Relaxed structures: Fm-3m ScSe(100) on Fm-3m Li2O(111)

3 cells of ScSe(100) on 5 of Li2O(111), with [001] along [1-21]; the film is strained by +2.5% and −1.4% in the plane and +0.1% along its normal. The learned potential PET-MAD placed the film on the substrate, for up to three pairs of terminations. DFT then relaxed up to 6 Å on each side of the interface, with the rest of the substrate held and the rest of the film rigid, and the same atoms of each slab alone.

The interface (70 Li, 35 O, 15 Sc and 15 Se atoms), relaxed in r2SCAN+rVV10:
135
Lattice="0 5.5906 0 -8.0693 -2.7953 0 0 0 44.8" pbc="T T F"
Li -8.067 -0.934 7.001
Li -4.84 -0.934 7.001
Li -6.454 1.861 7.001
Li -3.226 1.861 7.001
Li -1.612 4.657 7.001
O -6.453 -0.001 7.629
O -3.225 -0.001 7.629
O -8.067 2.794 7.629
O -4.839 2.794 7.629
O -1.611 2.794 7.629
Li -6.451 -1.863 8.287
Li -8.065 0.932 8.287
Li -4.837 0.932 8.287
Li -1.61 0.932 8.287
Li -3.223 3.727 8.287
Li -6.455 -0.002 9.599
Li -3.227 -0.002 9.599
Li -4.841 2.793 9.599
Li -1.614 2.793 9.599
Li 0 5.588 9.599
O -6.451 -1.864 10.256
O -8.065 0.931 10.256
O -4.837 0.931 10.256
O -1.609 0.931 10.256
O -3.223 3.727 10.256
Li -8.068 -0.934 10.903
Li -4.841 -0.934 10.903
Li -6.454 1.862 10.903
Li -3.227 1.862 10.903
Li -1.613 4.657 10.903
Li -6.455 -1.863 12.208
Li -4.842 0.932 12.208
Li -1.614 0.932 12.208
Li -3.228 3.727 12.208
Li 0 3.727 12.208
O -4.842 -0.932 12.867
O -6.455 1.863 12.867
O -3.228 1.864 12.867
O 0 1.864 12.867
O -1.614 4.659 12.867
Li -6.455 0 13.526
Li -3.228 0 13.526
Li 0 0 13.526
Li -4.842 2.795 13.526
Li -1.614 2.795 13.526
Li -4.842 -0.932 14.844
Li -6.455 1.863 14.844
Li -3.228 1.864 14.844
Li 0 1.864 14.844
Li -1.614 4.659 14.844
O -6.455 0 15.503
O -3.228 0 15.503
O 0 0 15.503
O -4.842 2.795 15.503
O -1.614 2.795 15.503
Li -6.455 -1.863 16.161
Li -4.842 0.932 16.161
Li -1.614 0.932 16.161
Li -3.228 3.727 16.161
Li 0 3.727 16.161
Li -6.455 0 17.479
Li -3.228 0 17.479
Li 0 0 17.479
Li -4.842 2.795 17.479
Li -1.614 2.795 17.479
O -6.455 -1.863 18.138
O -4.842 0.932 18.138
O -1.614 0.932 18.138
O -3.228 3.727 18.138
O 0 3.727 18.138
Li -4.842 -0.932 18.797
Li -6.455 1.863 18.797
Li -3.228 1.864 18.797
Li 0 1.864 18.797
Li -1.614 4.659 18.797
Li -6.417 -1.834 20.103
Li -4.843 0.931 20.118
Li -1.653 0.962 20.104
Li -3.227 3.726 20.118
Li -0.001 3.677 20.111
O -4.846 -0.917 20.74
O -3.225 1.878 20.74
O -0.001 1.831 20.806
O -6.49 1.868 20.795
O -1.58 4.664 20.794
Li -0.001 5.584 21.19
Li -3.213 0.007 21.423
Li -4.856 2.804 21.422
Li -6.469 0.003 21.465
Li -1.602 2.801 21.466
Li -4.837 -0.901 22.705
Li -3.234 1.894 22.704
Li -6.417 1.843 22.862
Li -0.002 1.848 22.881
Li -1.651 4.641 22.868
O -3.232 0.029 23.318
O -4.84 2.824 23.317
O -6.445 -0.009 23.413
O -1.627 2.787 23.413
Li -4.764 0.993 24.1
Li -3.307 3.788 24.1
Li -6.232 -1.798 24.271
Li -1.843 1 24.271
Li 0 3.526 24.291
O -0.005 5.581 24.308
Sc -0.005 5.57 26.314
Se -2.72 -0.083 26.638
Se -5.359 2.725 26.637
Se -0.006 2.748 26.714
Sc -5.408 -0.074 27.089
Sc -2.673 2.71 27.089
Sc -2.718 -0.034 29.425
Sc -5.365 2.74 29.426
Se -0.007 5.55 29.431
Sc -0.004 2.758 29.466
Se -5.395 -0.052 29.631
Se -2.686 2.757 29.631
Sc -5.385 -0.038 32.253
Se -2.695 -0.038 32.253
Se -5.385 2.757 32.253
Sc -2.695 2.757 32.253
Se -0.005 2.757 32.253
Sc -0.005 5.553 32.253
Se -5.39 -0.048 34.899
Se -2.7 2.747 34.899
Se -0.011 5.542 34.899
Sc -2.699 -0.048 35.038
Sc -5.389 2.747 35.038
Sc -0.009 2.747 35.038
Sc -5.391 -0.043 37.462
Sc -2.701 2.752 37.462
Sc -0.011 5.548 37.462
Se -2.702 -0.044 37.817
Se -5.392 2.751 37.817
Se -0.012 2.751 37.817

The strained slab of Fm-3m ScSe(100) alone (15 Sc and 15 Se atoms), relaxed in r2SCAN+rVV10:
30
Lattice="0 5.5906 0 -8.0693 -2.7953 0 0 0 25.6" pbc="T T F"
Se -2.694 -0.019 7.125
Se -5.384 2.776 7.125
Se -0.004 2.776 7.125
Sc -5.384 -0.019 7.576
Sc -2.694 2.776 7.576
Sc -0.004 5.572 7.576
Sc -2.693 -0.018 9.915
Sc -5.382 2.776 9.915
Sc -0.003 2.776 9.915
Se -5.382 -0.019 10.157
Se -2.692 2.777 10.157
Se -0.003 5.572 10.157
Sc -5.38 -0.013 12.808
Se -2.691 -0.013 12.808
Se -5.38 2.782 12.808
Sc -2.691 2.782 12.808
Se -0.001 2.782 12.808
Sc -0.001 5.577 12.808
Se -5.386 -0.024 15.454
Se -2.696 2.772 15.454
Se -0.006 5.567 15.454
Sc -2.695 -0.024 15.593
Sc -5.384 2.771 15.593
Sc -0.005 2.771 15.593
Sc -5.387 -0.019 18.018
Sc -2.697 2.777 18.018
Sc -0.007 5.572 18.018
Se -2.697 -0.02 18.372
Se -5.387 2.775 18.372
Se -0.008 2.775 18.372
